Trigonal Rb3Ag3Sb2 from first principles

Rb3Ag3Sb2 was derived from K3Ag3Sb2 (R-3m; itself a constructed crystal) by replacing K by Rb.

Method
The geometry is from r2SCAN (our DFT code, 500 eV cutoff) under symmetry constraints. Single-point runs followed with the hybrid HSE06 (VASP). Values from PBEsol (our DFT code) and the machine-learned potential PET-MAD-S 1.6 follow a separate relaxation.

Computing times, on virtual CPUs of a shared AMD EPYC server
Method | k-points | One run
r2SCAN (our DFT code) | 5×5×5 | 48 s on 1 CPU
PBEsol (our DFT code) | 5×5×5 | 21 s on 1 CPU
r2SCAN+D3(BJ) (VASP) | 5×5×5 | not given
HSE06 (VASP) | 3×3×3 | not given
DSH (VASP) | 3×3×3 | not given
PET-MAD-S 1.6 | n/a | 1.1 s on 1 CPU
One run is the wall time to compute the 8-atom cell from scratch, at fixed geometry with those k-points, plus any analysis of its bands, orbitals and charges, which differs between methods. One run of DSH (VASP) leaves out the run for its permittivity.

Spin-orbit coupling is left out of the properties listed below, though the crystal holds Sb.

Structure
{"space_group": "R-3m (No. 166, hexagonal axes)", "abc_angstrom": [6.397, 6.397, 23.014], "angles": [90, 90, 120], "sites": [["Rb", "3a", 0, 0, 0], ["Rb", "6c", 0, 0, 0.4134], ["Ag", "9d", 0, 0.5, 0.5], ["Sb", "6c", 0, 0, 0.2532]]}

Stability
At 0 K, r2SCAN finds no imaginary vibration at the zone centre.

Properties
Band gap (eV): r2SCAN gives 1.54, HSE06 gives 1.81, PBEsol gives 1.20
Formation energy (eV/atom): r2SCAN gives −0.420, PBEsol gives −0.302, PET-MAD-S 1.6 gives −0.408
Volume per atom (Å³): r2SCAN gives 33.98, PBEsol gives 32.46, PET-MAD-S 1.6 gives 34.00
Mean static permittivity: r2SCAN gives 11.5, PBEsol gives 13.2
Bulk modulus (GPa): PBEsol gives 20, PET-MAD-S 1.6 gives 18
Harmonic-mean electron mass (m_e): r2SCAN gives 0.339, PBEsol gives 0.299
Harmonic-mean hole mass (m_e): r2SCAN gives 0.70, PBEsol gives 0.65
Mean electronic permittivity: r2SCAN gives 6.90, PBEsol gives 8.23

In r2SCAN the gap is indirect; the valence edge is mainly Sb p. HLE16 in the program VASP disagrees on the harmonic-mean hole mass, giving 1.08 m_e.